Relaxed structures from a DFT study of an O vacancy near the interface of amorphous HfO2 on amorphous In2O3

They can include metastable forms and reference structures, such as a clean host or a free molecule. Learned potentials proposed many of the starting structures, and made any amorphous part.

A reaction's end (H2Hf40In52O157), relaxed in r2SCAN:
251
Lattice="11 0 0 0 11 0 0 0 26.2338" pbc="T T T"
O 10.884 9.52 0.017
Hf 7.716 8.178 0.214
Hf 5.606 5.493 0.339
O 9.522 7.184 0.271
O 5.835 9.492 0.26
O 10.988 4.602 0.421
O 3.913 6.463 0.526
In 9.832 0.256 0.628
O 1.074 0.852 0.569
In 1.816 5.721 0.553
O 7.727 0.899 0.745
O 2.719 3.703 0.997
O 2.798 9.688 1.117
In 5.726 0.36 1.395
In 0.764 2.936 1.427
In 4.326 8.304 1.412
O 3.777 1.289 1.596
O 6.523 7.206 1.656
O 8.668 9.373 1.673
O 9.911 2 1.887
In 10.721 8.338 1.903
In 7.931 2.872 2.05
O 5.579 4.62 2.116
O 1.505 7.249 2.075
In 2.126 0.159 2.455
O 6.096 2.034 2.641
In 4.184 3.081 2.703
O 1.015 4.753 2.904
O 8.25 4.714 3.067
O 0.207 10.185 3.081
O 5.636 10.164 3.219
O 1.372 1.954 3.294
In 7.497 9.167 3.34
O 4.259 7.493 3.383
In 6.493 5.944 3.46
In 10.158 5.336 3.624
O 9.997 7.454 3.728
In 2.359 6.433 3.779
In 10.291 1.406 3.909
O 8.252 1.963 4.072
O 3.495 4.512 4.183
O 7.14 7.577 4.524
O 2.695 10.543 4.486
In 6.341 0.934 4.55
O 4.34 1.989 4.637
O 10.421 3.405 4.75
In 1.568 3.6 4.673
In 4.244 9.031 4.842
O 7.894 10.407 4.958
In 0.811 9.589 5.061
O 2.245 8.03 5.274
O 6.413 4.988 5.404
In 8.299 3.567 5.483
O 1.249 5.582 5.559
In 8.952 7.507 5.648
O 10.701 0.443 5.689
O 9.232 5.479 5.686
In 4.796 3.695 5.813
In 3.204 0.852 6.117
O 5.119 10.677 6.148
O 6.694 2.368 6.193
O 1.827 2.528 6.437
O 10.37 8.861 6.476
O 4.628 7.89 6.618
In 8.987 10.518 6.682
In 10.751 4.908 7.029
In 2.623 6.694 6.978
In 6.022 6.304 7.129
O 4.181 5.17 7.236
O 7.593 7.861 7.203
O 4.219 2.306 7.446
O 9.625 3.058 7.395
In 0.322 1.541 7.521
O 1.878 10.835 7.542
In 6.005 1.301 7.813
In 5.728 9.28 7.871
O 1.583 4.973 8.107
O 7.403 10.707 8.118
O 10.106 6.437 8.332
O 10.121 0.057 8.403
In 2.954 3.543 8.536
O 7.29 5.092 8.55
O 1.7 7.645 8.564
In 0.346 9.197 8.565
O 4.696 10.907 8.949
In 8.272 7.09 9.082
O 5.914 7.561 9.078
O 1.508 2.081 9.337
In 8.71 3.422 9.314
In 2.653 0.257 9.546
O 6.642 2.321 9.541
In 0.743 5.99 9.715
O 9.524 8.844 9.713
O 10.496 4.244 9.913
In 8.607 10.756 10.041
In 6.043 4.406 10.122
O 4.058 4.047 10.185
O 1.347 9.901 10.379
O 9.308 1.717 10.63
In 5.561 0.827 10.78
O 6.516 9.926 10.868
In 0.358 2.778 11.085
In 5.605 7.85 11.111
O 7.852 4.21 11.237
O 7.919 7.203 11.158
O 3.502 7.321 11.245
O 3.593 1.026 11.289
O 0.419 7.102 11.421
O 1.679 4.684 11.459
O 5.723 5.766 11.703
In 9.651 8.228 11.793
In 1.953 8.556 11.841
In 3.652 5.32 11.949
O 8.813 10.17 12.195
In 8.267 2.54 12.396
O 6.665 1.201 12.469
In 7.646 5.796 12.739
O 1.045 1.664 12.77
O 10.217 3.648 12.827
In 0.249 5.434 12.884
In 3.082 2.175 12.956
O 4.441 3.668 13.143
O 5.871 8.269 13.142
In 6.821 10.157 13.068
O 0.163 9.036 13.236
O 9.508 6.746 13.403
O 3.106 9.093 13.497
In 10.086 10.761 13.742
O 9.258 1.633 14.027
O 7.21 3.526 14.085
O 1.562 4.022 14.231
O 4.068 6.053 14.191
H 5.653 10.491 14.453
O 3.53 1.056 14.626
Hf 0.174 2.635 14.567
O 0.931 6.502 14.56
O 6.883 5.975 14.665
Hf 4.496 8.103 14.702
In 2.153 10.427 14.731
Hf 5.418 4.36 14.805
Hf 10.495 7.847 15.013
O 8.926 9.35 14.96
O 0.464 0.546 15.141
H 7.277 0.607 15.344
Hf 2.463 5.498 15.499
Hf 8.02 2.41 15.622
O 9.746 3.756 15.634
O 1.038 8.88 15.768
O 3.629 3.876 15.939
O 6.026 8.322 15.938
Hf 4.859 0.669 16.135
O 3.72 9.785 16.089
O 5.95 2.621 16.202
O 9.352 6.623 16.312
O 3.277 7.228 16.265
Hf 7.185 6.904 16.479
O 9.24 1.085 16.593
O 0.967 2.475 16.555
O 5.705 5.41 16.727
Hf 8.261 10.308 16.672
Hf 9.45 4.816 17.299
Hf 2.33 8.637 17.335
O 6.215 10.666 17.271
O 1.747 5.098 17.354
O 10.177 9.897 17.365
Hf 0.136 0.803 17.477
O 8.063 3.35 17.489
O 3.675 1.215 17.595
Hf 2.583 3.159 17.634
O 7.998 8.507 17.775
O 1.63 10.486 17.921
Hf 6.249 4.062 18.022
O 0.719 7.521 18.119
O 7.677 5.708 18.252
O 4.428 3.45 18.567
O 10.642 4.504 18.802
O 8.216 10.763 18.813
Hf 10.091 8.589 18.896
O 1.529 1.737 18.967
O 10.121 1.608 19.1
Hf 6.504 9.78 19.069
O 3.266 9.082 19.178
Hf 2.946 0.212 19.381
Hf 1.254 5.87 19.354
O 5.885 7.896 19.369
O 2.149 3.946 19.635
O 3.195 6.285 19.585
O 4.989 10.89 19.842
O 9.077 7.209 19.94
O 6.141 4.539 20.085
Hf 0.258 2.986 20.157
Hf 7.165 6.467 20.221
O 10.411 9.951 20.303
Hf 8.915 0.685 20.449
Hf 4.098 3.728 20.53
Hf 4.048 7.71 20.511
O 0.497 7.526 20.595
O 7.195 1.88 20.655
O 3.653 1.768 20.83
O 7.128 10.262 21.078
O 0.312 4.982 21.183
O 1.922 10.789 21.195
O 8.438 5.18 21.32
O 9.586 2.557 21.372
O 5.496 6.707 21.516
Hf 5.629 0.837 21.553
Hf 9.909 6.573 21.847
Hf 0.849 9.158 21.761
Hf 7.453 3.553 21.875
O 1.101 2.524 22.003
O 3.198 4.769 21.995
O 7.812 7.634 22.016
O 2.783 8.109 22.029
O 5.368 2.918 22.175
O 9.293 0.181 22.408
O 10.018 8.566 22.657
O 4.256 10.944 22.717
Hf 2.482 1.108 22.817
Hf 8.041 9.601 22.875
Hf 1.326 4.491 23.026
O 6.464 4.834 23.232
O 0.678 6.519 23.186
Hf 10.234 1.828 23.298
Hf 6.482 6.854 23.387
O 6.773 0.377 23.53
O 8.217 2.833 23.551
Hf 4.443 4.435 23.627
O 6.163 8.877 23.652
O 0.813 0.626 23.795
O 2.998 2.856 23.827
O 1.17 9.077 23.829
O 9.243 6.311 23.909
O 10.765 3.701 24.013
O 4.555 6.479 23.957
Hf 2.628 7.347 24
O 2.497 5.265 24.523
Hf 5.029 10.341 24.537
Hf 10.475 7.91 24.694
O 8.583 9.052 24.806
O 3.139 0.46 24.858
O 3.534 8.943 24.915
O 9.369 1.171 25.039
Hf 7.433 1.802 25.116
In 9.402 4.775 25.34
O 6.896 6.593 25.423
O 4.985 3.908 25.516
O 5.482 1.157 25.598
O 1.286 7.405 25.606
Hf 1.796 10.114 25.573
In 3.544 2.266 25.883
O 7.823 3.643 26.209

A reaction's end (H2Hf40In52O157), relaxed in r2SCAN:
251
Lattice="11 0 0 0 11 0 0 0 26.2338" pbc="T T T"
O 9.502 7.157 0.231
Hf 7.684 8.164 0.185
O 5.863 9.488 0.161
Hf 5.536 5.52 0.303
O 10.969 4.597 0.382
In 1.796 5.712 0.549
O 3.871 6.514 0.525
O 1.04 0.838 0.551
In 9.815 0.245 0.655
O 7.699 0.892 0.745
O 2.687 3.697 0.972
O 2.786 9.669 1.097
In 5.692 0.344 1.362
In 0.726 2.927 1.398
In 4.372 8.346 1.48
O 3.746 1.284 1.569
O 6.451 7.204 1.593
O 8.636 9.361 1.619
O 9.863 2.022 1.893
In 10.697 8.33 1.863
In 7.871 2.89 2.036
O 5.575 4.586 2.054
O 1.468 7.227 2.052
In 2.093 0.147 2.439
O 6.071 1.973 2.657
In 4.179 3.063 2.679
O 0.943 4.72 2.879
O 5.449 9.952 3.005
O 0.163 10.18 3.007
O 8.152 4.717 3.139
O 1.309 1.946 3.272
In 7.425 9.231 3.276
O 4.282 7.358 3.413
In 6.269 6.021 3.45
In 10.099 5.367 3.571
In 2.333 6.411 3.735
O 9.979 7.471 3.687
In 10.239 1.485 3.939
O 8.211 2.037 4.088
O 3.481 4.495 4.128
O 7.078 7.63 4.445
O 2.639 10.558 4.472
In 6.315 1.004 4.624
O 4.324 1.995 4.644
In 1.575 3.577 4.618
In 4.192 9.013 4.806
O 10.4 3.473 4.868
O 7.812 10.466 4.896
In 0.737 9.582 4.988
O 2.204 8.044 5.19
In 8.127 3.742 5.335
O 6.303 5.063 5.393
O 1.289 5.584 5.505
In 8.859 7.58 5.562
O 10.664 0.468 5.682
O 9.178 5.562 5.666
In 4.733 3.703 5.828
In 3.191 0.843 6.122
O 5.074 10.648 6.077
O 6.674 2.456 6.25
O 1.84 2.551 6.413
O 10.302 8.883 6.449
O 4.55 7.891 6.631
In 8.934 10.564 6.647
In 10.766 4.851 6.819
In 2.604 6.721 6.895
O 7.517 7.912 7.148
O 4.101 5.176 7.229
In 5.945 6.326 7.178
In 0.304 1.611 7.518
O 4.203 2.299 7.488
O 9.78 3.152 7.642
O 1.849 10.888 7.586
In 5.671 9.358 7.803
In 6.048 1.441 7.959
O 1.483 4.981 8.095
O 7.382 10.77 8.13
O 10.095 0.12 8.388
O 1.553 7.693 8.394
In 2.937 3.609 8.526
O 9.807 6.022 8.49
In 0.39 9.381 8.49
O 7.189 5.168 8.614
O 4.673 10.911 9.002
In 8.155 7.268 9.062
O 5.923 7.72 9.118
O 1.493 2.134 9.356
In 9.035 4.067 9.38
In 0.641 6.175 9.536
In 2.652 0.326 9.576
O 9.591 8.832 9.646
O 6.492 2.243 9.818
In 8.653 10.866 9.997
O 4.054 4.239 10.12
In 6.077 4.322 10.182
O 1.371 9.911 10.391
O 10.737 4.511 10.543
O 9.407 1.811 10.692
In 5.423 0.753 10.89
In 0.415 2.605 11.146
O 6.567 10.021 11.058
O 7.916 7.358 11.191
In 5.63 7.926 11.166
O 7.955 4.288 11.272
O 3.565 7.314 11.283
O 3.478 1.089 11.408
O 0.604 7.046 11.395
O 5.784 5.8 11.718
In 9.783 8.227 11.703
In 2.043 8.58 11.838
O 1.979 4.125 11.953
In 3.735 5.302 11.96
O 8.98 10.224 12.1
In 8.415 2.601 12.412
O 6.61 1.281 12.605
In 0.268 5.31 12.667
In 7.683 5.888 12.71
O 0.891 1.392 12.894
O 10.283 3.542 13.032
In 2.932 2.352 13.052
H 6.093 1.876 13.179
O 4.627 3.543 13.159
O 5.861 8.422 13.236
O 0.25 8.972 13.195
In 7.135 10.068 13.175
O 9.593 6.702 13.285
In 10.355 10.833 13.536
O 3.15 9.039 13.559
O 9.164 1.484 14.082
O 7.235 3.425 14.121
O 4.077 5.975 14.199
O 1.677 3.704 14.47
O 0.933 6.287 14.468
O 3.643 0.995 14.579
O 6.878 5.931 14.621
Hf 0.146 2.537 14.694
Hf 5.452 4.298 14.814
Hf 4.494 8.019 14.75
O 8.972 9.206 14.795
In 2.204 10.404 14.769
H 6.89 10.931 14.847
Hf 10.552 7.742 14.922
O 0.469 0.453 15.27
Hf 2.467 5.406 15.505
Hf 8.051 2.356 15.675
O 9.682 3.64 15.71
O 1.114 8.744 15.706
O 6.115 8.32 15.898
O 3.69 3.833 16.009
O 3.794 9.731 16.104
Hf 4.785 0.642 16.234
O 5.98 2.474 16.197
O 9.355 6.515 16.237
O 3.3 7.144 16.308
Hf 7.209 6.815 16.444
Hf 8.255 10.025 16.541
O 9.058 0.878 16.584
O 0.836 2.404 16.714
O 5.745 5.349 16.729
O 10.176 9.721 17.229
O 6.316 10.707 17.237
Hf 9.425 4.773 17.349
O 1.705 5.039 17.34
Hf 2.287 8.534 17.359
Hf 0.06 0.671 17.507
O 8.045 3.281 17.549
O 3.584 1.183 17.612
Hf 2.529 3.111 17.666
O 7.991 8.363 17.713
O 1.607 10.409 17.897
Hf 6.236 4.002 18.055
O 0.689 7.471 18.129
O 7.688 5.656 18.253
O 4.414 3.37 18.573
O 10.62 4.473 18.833
Hf 10.04 8.591 18.907
O 8.354 10.457 18.856
O 1.473 1.631 19.034
Hf 6.504 9.749 19.044
O 10.039 1.576 19.067
O 3.231 9.027 19.191
Hf 2.897 0.137 19.422
Hf 1.226 5.825 19.377
O 5.874 7.883 19.358
O 2.123 3.884 19.621
O 3.173 6.24 19.557
O 4.978 10.868 19.781
O 9.058 7.191 19.929
O 6.117 4.509 20.073
Hf 0.222 2.922 20.161
Hf 7.152 6.44 20.222
O 10.499 9.942 20.276
Hf 8.881 0.628 20.439
Hf 4.08 3.667 20.533
Hf 4.034 7.65 20.51
O 7.178 1.834 20.591
O 0.482 7.459 20.6
O 3.628 1.711 20.824
O 7.091 10.239 21.047
O 0.305 4.928 21.187
O 1.934 10.724 21.221
O 8.425 5.136 21.285
O 9.559 2.508 21.362
Hf 5.603 0.793 21.533
O 5.485 6.663 21.501
Hf 7.448 3.501 21.849
Hf 9.892 6.527 21.845
Hf 0.85 9.094 21.759
O 1.077 2.473 21.997
O 3.183 4.733 21.973
O 7.793 7.598 21.986
O 2.773 8.039 22.023
O 5.362 2.865 22.142
O 9.273 0.135 22.373
O 10.002 8.53 22.625
O 4.24 10.905 22.689
Hf 2.465 1.067 22.826
Hf 8.008 9.566 22.861
Hf 1.309 4.446 23.029
O 6.45 4.79 23.186
O 0.643 6.474 23.192
Hf 10.21 1.782 23.301
Hf 6.496 6.808 23.384
O 6.757 0.332 23.499
O 8.191 2.78 23.525
Hf 4.433 4.407 23.611
O 6.132 8.832 23.596
O 0.79 0.589 23.795
O 2.975 2.833 23.804
O 1.158 9.04 23.81
O 9.191 6.282 23.87
O 10.734 3.662 23.995
O 4.567 6.437 23.972
Hf 2.624 7.316 24.01
O 2.493 5.237 24.504
Hf 5.02 10.303 24.521
Hf 10.457 7.886 24.674
O 3.123 0.435 24.84
O 8.552 9.006 24.761
O 3.517 8.925 24.88
O 9.344 1.114 25.028
Hf 7.416 1.774 25.114
In 9.373 4.771 25.327
O 6.902 6.541 25.401
O 4.961 3.896 25.494
O 5.46 1.145 25.565
O 1.268 7.385 25.589
Hf 1.778 10.085 25.567
In 3.518 2.253 25.867
O 7.824 3.601 26.181
O 10.854 9.503 26.202

A reaction's end (H2Hf40In52O157), relaxed in r2SCAN:
251
Lattice="11 0 0 0 11 0 0 0 26.2338" pbc="T T T"
Hf 7.7 8.15 0.191
Hf 5.625 5.452 0.305
O 9.509 7.184 0.27
O 5.805 9.475 0.268
O 10.935 4.584 0.397
In 1.799 5.67 0.479
O 3.912 6.405 0.497
O 1.023 0.849 0.567
In 9.796 0.239 0.65
O 7.684 0.904 0.752
O 2.67 3.676 0.984
O 2.748 9.679 1.107
In 4.26 8.271 1.325
In 5.677 0.348 1.395
In 0.704 2.917 1.405
O 3.731 1.279 1.592
O 6.509 7.155 1.599
O 8.639 9.389 1.634
In 10.722 8.313 1.849
O 9.851 1.999 1.921
In 7.864 2.87 2.037
O 1.501 7.196 2.011
O 5.569 4.587 2.093
In 2.073 0.152 2.444
O 6.054 2.006 2.661
In 4.163 3.07 2.68
O 0.929 4.706 2.886
O 0.182 10.142 3.038
O 8.156 4.688 3.155
O 5.583 10.181 3.236
O 1.292 1.937 3.294
O 4.275 7.462 3.337
In 7.468 9.238 3.295
In 6.316 6.019 3.439
In 10.095 5.351 3.573
In 2.345 6.415 3.712
O 9.976 7.457 3.675
In 10.227 1.47 3.963
O 8.192 1.997 4.098
O 3.465 4.52 4.128
O 7.083 7.635 4.45
O 2.646 10.562 4.492
In 6.288 0.948 4.6
O 4.289 2.011 4.647
In 1.559 3.582 4.624
In 4.215 9.045 4.792
O 10.379 3.455 4.869
O 7.87 10.435 4.945
In 0.753 9.578 5.013
O 2.217 8.034 5.177
In 8.116 3.709 5.342
O 6.304 5.06 5.387
O 1.253 5.592 5.488
O 9.165 5.542 5.649
In 8.872 7.562 5.562
O 10.668 0.45 5.698
In 4.732 3.706 5.825
In 3.171 0.86 6.136
O 5.067 10.685 6.132
O 6.643 2.426 6.234
O 1.798 2.542 6.41
O 10.316 8.861 6.441
O 4.559 7.922 6.601
In 8.942 10.53 6.688
In 10.745 4.838 6.827
In 2.585 6.713 6.882
O 7.545 7.905 7.143
O 4.094 5.202 7.188
In 5.936 6.338 7.175
In 0.288 1.593 7.543
O 4.17 2.328 7.476
O 9.745 3.125 7.608
O 1.845 10.882 7.591
In 5.648 9.365 7.85
In 5.995 1.414 7.946
O 1.486 4.978 8.064
O 7.368 10.763 8.125
O 10.08 0.097 8.402
O 9.82 6 8.446
O 1.522 7.669 8.374
In 0.386 9.369 8.53
In 2.904 3.597 8.557
O 7.185 5.135 8.566
In 8.175 7.21 9.036
O 5.889 7.655 9.049
O 4.668 10.939 8.996
O 1.464 2.12 9.351
In 8.999 3.966 9.395
In 0.632 6.132 9.543
In 2.665 0.337 9.602
O 9.575 8.819 9.627
O 6.477 2.26 9.758
In 8.597 10.834 10.04
O 4.042 4.284 10.079
In 6.062 4.323 10.165
O 1.398 9.895 10.37
O 10.711 4.467 10.468
O 9.358 1.812 10.619
O 6.492 9.932 10.922
In 5.476 0.805 10.977
O 7.931 7.265 11.116
In 5.607 7.882 11.11
In 0.359 2.6 11.175
O 7.923 4.259 11.249
O 3.522 7.312 11.219
O 3.502 1.162 11.359
O 0.555 7.025 11.384
O 5.769 5.784 11.671
In 9.73 8.203 11.707
O 1.945 4.172 11.87
In 1.998 8.552 11.85
In 3.718 5.323 11.967
O 8.908 10.161 12.093
In 8.294 2.541 12.406
O 6.762 1.126 12.553
In 0.257 5.295 12.714
In 7.637 5.878 12.724
O 0.907 1.404 12.866
In 2.916 2.4 13.036
O 10.24 3.533 12.955
O 4.573 3.635 13.132
In 6.951 10.088 13.127
O 5.936 8.22 13.157
O 0.201 8.981 13.168
O 9.545 6.715 13.295
O 3.149 9.103 13.486
In 10.223 10.786 13.613
O 9.211 1.535 14.067
O 7.247 3.493 14.108
O 4.06 6.033 14.161
O 1.606 3.803 14.394
H 5.624 10.424 14.438
O 0.91 6.359 14.453
O 3.526 1.097 14.598
Hf 0.118 2.544 14.669
O 6.891 5.951 14.653
Hf 4.514 8.091 14.701
In 2.18 10.454 14.707
Hf 5.454 4.322 14.796
O 8.926 9.33 14.848
Hf 10.511 7.772 14.924
O 0.449 0.464 15.243
H 7.232 0.549 15.341
Hf 2.461 5.448 15.473
Hf 7.996 2.343 15.635
O 9.716 3.686 15.677
O 1.059 8.788 15.686
O 6.05 8.303 15.932
O 3.663 3.866 15.96
Hf 4.863 0.642 16.087
O 3.712 9.756 16.071
O 5.941 2.583 16.203
O 3.293 7.183 16.247
O 9.357 6.573 16.259
Hf 7.195 6.866 16.469
O 9.202 1.021 16.63
Hf 8.265 10.23 16.61
O 0.908 2.424 16.654
O 5.72 5.392 16.73
Hf 9.433 4.778 17.305
O 1.739 5.064 17.333
Hf 2.31 8.588 17.288
O 10.173 9.807 17.298
O 6.226 10.644 17.262
Hf 0.108 0.728 17.5
O 8.043 3.308 17.51
O 3.656 1.167 17.562
Hf 2.581 3.111 17.616
O 8.001 8.451 17.745
O 1.612 10.422 17.913
Hf 6.237 4.028 18.015
O 0.709 7.481 18.101
O 7.685 5.678 18.25
O 4.427 3.385 18.568
O 10.631 4.474 18.805
O 8.258 10.655 18.82
Hf 10.074 8.56 18.87
O 1.52 1.665 19.004
Hf 6.507 9.745 19.039
O 10.094 1.58 19.11
O 3.263 9.029 19.143
Hf 2.941 0.164 19.35
Hf 1.25 5.829 19.325
O 5.885 7.864 19.353
O 2.138 3.898 19.611
O 3.197 6.222 19.579
O 4.985 10.853 19.821
O 9.068 7.186 19.934
Hf 0.248 2.943 20.145
O 6.133 4.508 20.078
Hf 7.159 6.435 20.205
O 10.436 9.92 20.278
Hf 8.899 0.645 20.445
Hf 4.087 3.694 20.515
Hf 4.039 7.671 20.477
O 7.188 1.847 20.645
O 0.496 7.477 20.576
O 3.654 1.729 20.824
O 7.109 10.24 21.076
O 0.306 4.939 21.177
O 1.935 10.741 21.193
O 8.43 5.15 21.312
O 9.57 2.526 21.383
Hf 5.608 0.808 21.524
O 5.484 6.672 21.494
Hf 0.847 9.116 21.728
Hf 9.909 6.537 21.824
Hf 7.45 3.52 21.866
O 1.088 2.478 21.996
O 3.183 4.733 21.986
O 7.796 7.608 22.006
O 2.786 8.074 22.009
O 5.363 2.889 22.166
O 9.287 0.142 22.402
O 10.011 8.531 22.634
O 4.257 10.919 22.716
Hf 2.471 1.07 22.798
Hf 8.027 9.567 22.861
Hf 1.317 4.453 23.005
O 6.454 4.807 23.223
O 0.681 6.491 23.163
Hf 10.223 1.789 23.299
Hf 6.453 6.831 23.357
O 6.773 0.351 23.55
O 8.21 2.833 23.569
Hf 4.435 4.4 23.607
O 6.146 8.852 23.652
O 0.805 0.595 23.806
O 2.983 2.824 23.81
O 1.163 9.051 23.802
O 9.254 6.277 23.896
O 4.534 6.447 23.935
O 10.767 3.657 24.006
Hf 2.615 7.321 23.973
O 2.477 5.235 24.515
Hf 5.014 10.32 24.532
Hf 10.46 7.881 24.668
O 3.123 0.433 24.85
O 8.572 9.02 24.784
O 3.515 8.911 24.924
O 9.346 1.152 25.052
Hf 7.405 1.767 25.103
In 9.364 4.712 25.286
O 6.896 6.567 25.384
O 4.958 3.872 25.5
Hf 1.76 10.099 25.538
O 5.451 1.134 25.599
O 1.266 7.384 25.583
In 3.508 2.247 25.866
O 7.764 3.651 26.214
O 10.86 9.512 26.223

A reaction's end (H2Hf40In52O157), relaxed in r2SCAN:
251
Lattice="11 0 0 0 11 0 0 0 26.2338" pbc="T T T"
O 10.888 9.527 0.024
Hf 7.707 8.219 0.216
O 5.855 9.531 0.212
Hf 5.492 5.578 0.311
O 9.51 7.199 0.268
O 10.986 4.618 0.405
In 9.835 0.274 0.611
O 1.084 0.861 0.56
O 3.84 6.577 0.595
O 7.732 0.911 0.727
In 1.766 5.777 0.694
O 2.717 3.74 0.991
O 2.829 9.709 1.129
In 5.733 0.402 1.366
In 0.766 2.948 1.408
In 4.399 8.39 1.547
O 3.78 1.323 1.578
O 6.481 7.318 1.693
O 8.677 9.402 1.663
O 9.916 2.017 1.86
In 10.696 8.401 1.948
In 7.943 2.912 2.029
O 5.561 4.701 2.081
O 1.478 7.337 2.176
In 2.146 0.182 2.465
O 6.096 2.088 2.606
In 4.182 3.144 2.667
O 1.014 4.808 2.862
O 8.233 4.755 3.061
O 0.217 10.227 3.113
O 5.637 10.153 3.124
O 1.373 1.985 3.277
In 7.501 9.168 3.335
In 6.475 5.998 3.465
O 4.285 7.542 3.501
In 10.153 5.376 3.612
O 9.91 7.48 3.719
In 10.293 1.423 3.889
In 2.381 6.506 3.85
O 8.26 2 4.034
O 3.487 4.588 4.16
In 6.335 0.973 4.502
O 2.718 10.551 4.474
O 4.3 2.081 4.572
In 1.577 3.642 4.641
O 7.111 7.621 4.577
O 10.429 3.444 4.705
O 7.929 10.46 4.888
In 4.307 9.073 4.99
In 0.857 9.642 5.11
In 8.292 3.601 5.443
O 6.407 5.048 5.399
O 2.294 8.074 5.384
O 1.242 5.617 5.554
O 10.709 0.474 5.678
O 9.234 5.493 5.688
In 8.933 7.518 5.683
In 4.798 3.744 5.78
O 5.141 10.831 6.026
In 3.213 0.913 6.064
O 6.68 2.428 6.133
O 1.814 2.568 6.419
O 10.378 8.868 6.462
In 9.003 10.541 6.634
O 4.7 8.017 6.808
In 10.763 4.88 7.006
In 2.631 6.719 7.041
O 4.176 5.215 7.207
In 6.028 6.323 7.15
O 9.657 3.017 7.348
O 7.619 7.851 7.297
O 4.231 2.347 7.402
In 0.342 1.52 7.512
O 1.886 10.851 7.481
In 5.996 1.276 7.712
O 7.442 10.751 8.021
O 1.589 4.974 8.105
In 5.894 9.195 8.225
O 10.133 6.423 8.309
O 10.148 0.009 8.399
In 2.965 3.544 8.507
O 7.356 5 8.512
O 1.708 7.637 8.637
In 0.318 9.153 8.575
O 4.66 10.903 8.849
In 8.303 6.974 9.132
In 8.698 3.32 9.246
O 5.963 7.279 9.194
O 1.544 2.066 9.332
In 2.654 0.225 9.504
O 6.644 2.268 9.48
In 0.714 5.953 9.716
O 9.544 8.767 9.746
O 10.472 4.199 9.871
In 8.625 10.681 10.033
O 4.09 4.071 10.14
In 6.077 4.411 10.095
O 6.586 9.742 10.369
O 1.359 9.888 10.378
O 9.363 1.649 10.597
In 5.619 0.634 10.668
In 0.362 2.757 11.052
O 7.873 4.122 11.194
O 7.968 7.101 11.232
In 5.758 7.806 11.237
O 3.666 0.903 11.277
O 3.602 7.323 11.298
O 1.686 4.646 11.422
O 0.445 7.077 11.432
O 5.778 5.697 11.805
In 9.66 8.194 11.837
In 1.993 8.522 11.807
In 3.669 5.301 11.878
O 8.752 10.091 12.217
O 6.769 1.034 12.281
In 8.305 2.45 12.32
O 1.058 1.666 12.762
O 10.214 3.63 12.813
In 7.769 5.608 12.76
In 3.115 2.06 12.906
In 0.315 5.396 12.884
O 4.316 3.683 13.137
O 5.787 8.62 13.173
O 0.196 9.023 13.261
O 9.578 6.654 13.431
O 3.054 9.003 13.544
H 5.756 1.663 13.589
In 6.934 10.343 13.671
In 10.042 10.702 13.739
O 9.242 1.608 14.006
O 7.211 3.51 14.015
H 5.29 1.802 14.167
O 4.126 6.046 14.245
O 1.512 4.037 14.282
Hf 0.181 2.6 14.535
O 1.059 6.527 14.501
O 3.393 0.964 14.649
O 6.907 5.968 14.627
Hf 4.485 8.076 14.713
In 2.064 10.335 14.73
Hf 5.403 4.351 14.759
Hf 10.546 7.759 15.016
O 9.03 9.196 14.999
O 0.396 0.508 15.153
Hf 2.491 5.481 15.515
Hf 8.052 2.437 15.603
O 9.703 3.713 15.626
O 1.041 8.83 15.831
O 3.634 3.83 15.933
O 6.082 8.321 15.911
O 3.759 9.766 16.079
Hf 4.753 0.66 16.183
O 5.999 2.573 16.216
O 9.377 6.557 16.314
O 3.293 7.213 16.32
Hf 7.202 6.849 16.443
O 9.062 0.96 16.508
O 0.914 2.45 16.556
Hf 8.21 10.13 16.646
O 5.724 5.361 16.686
O 6.216 10.705 17.237
Hf 9.446 4.782 17.326
O 1.732 5.083 17.352
Hf 2.333 8.607 17.383
O 10.149 9.867 17.379
Hf 0.083 0.754 17.453
O 8.075 3.313 17.5
O 3.633 1.224 17.627
Hf 2.537 3.15 17.642
O 7.985 8.421 17.779
O 1.62 10.484 17.907
Hf 6.242 4.02 18.008
O 7.671 5.672 18.238
O 0.725 7.511 18.158
O 4.402 3.456 18.552
O 10.639 4.494 18.82
O 8.205 10.668 18.813
Hf 10.087 8.578 18.928
O 10.068 1.599 19.046
O 1.481 1.716 18.965
Hf 6.449 9.791 19.072
O 3.247 9.079 19.226
Hf 2.9 0.201 19.423
Hf 1.243 5.86 19.391
O 5.862 7.906 19.4
O 2.13 3.929 19.633
O 3.184 6.28 19.597
O 4.961 10.924 19.819
O 9.079 7.177 19.935
O 6.129 4.531 20.067
Hf 0.234 2.965 20.154
Hf 7.154 6.461 20.216
O 10.416 9.947 20.313
Hf 8.882 0.668 20.42
Hf 4.084 3.721 20.524
O 7.174 1.869 20.621
O 0.488 7.517 20.628
Hf 4.039 7.685 20.56
O 3.615 1.767 20.836
O 7.085 10.257 21.064
O 0.306 4.977 21.191
O 1.904 10.774 21.211
O 9.568 2.542 21.337
O 8.416 5.176 21.323
O 5.496 6.681 21.544
Hf 5.611 0.834 21.56
Hf 0.841 9.144 21.8
Hf 7.435 3.539 21.857
Hf 9.887 6.568 21.866
O 1.079 2.517 22.001
O 3.192 4.768 21.984
O 7.806 7.639 21.994
O 2.768 8.073 22.07
O 5.356 2.909 22.158
O 9.264 0.179 22.375
O 10.006 8.566 22.669
O 4.236 10.93 22.702
Hf 2.471 1.107 22.828
Hf 8.02 9.601 22.869
Hf 1.313 4.488 23.039
O 6.462 4.812 23.237
O 0.619 6.497 23.235
Hf 10.219 1.818 23.275
Hf 6.536 6.827 23.413
O 6.754 0.361 23.501
O 8.206 2.801 23.511
Hf 4.433 4.444 23.626
O 6.156 8.855 23.639
O 0.794 0.607 23.772
O 2.981 2.861 23.824
O 9.152 6.325 23.903
O 1.162 9.054 23.861
O 10.737 3.695 23.999
O 4.597 6.467 24.039
Hf 2.631 7.336 24.058
O 2.51 5.267 24.498
Hf 5.029 10.331 24.534
Hf 10.464 7.912 24.717
O 8.573 9.066 24.799
O 3.131 0.465 24.852
O 3.531 8.953 24.911
O 9.364 1.148 25.008
Hf 7.435 1.808 25.106
In 9.398 4.794 25.336
O 4.96 3.941 25.525
O 6.888 6.605 25.468
O 5.478 1.182 25.563
O 1.275 7.388 25.642
Hf 1.811 10.111 25.6
In 3.536 2.28 25.878
O 7.862 3.612 26.175
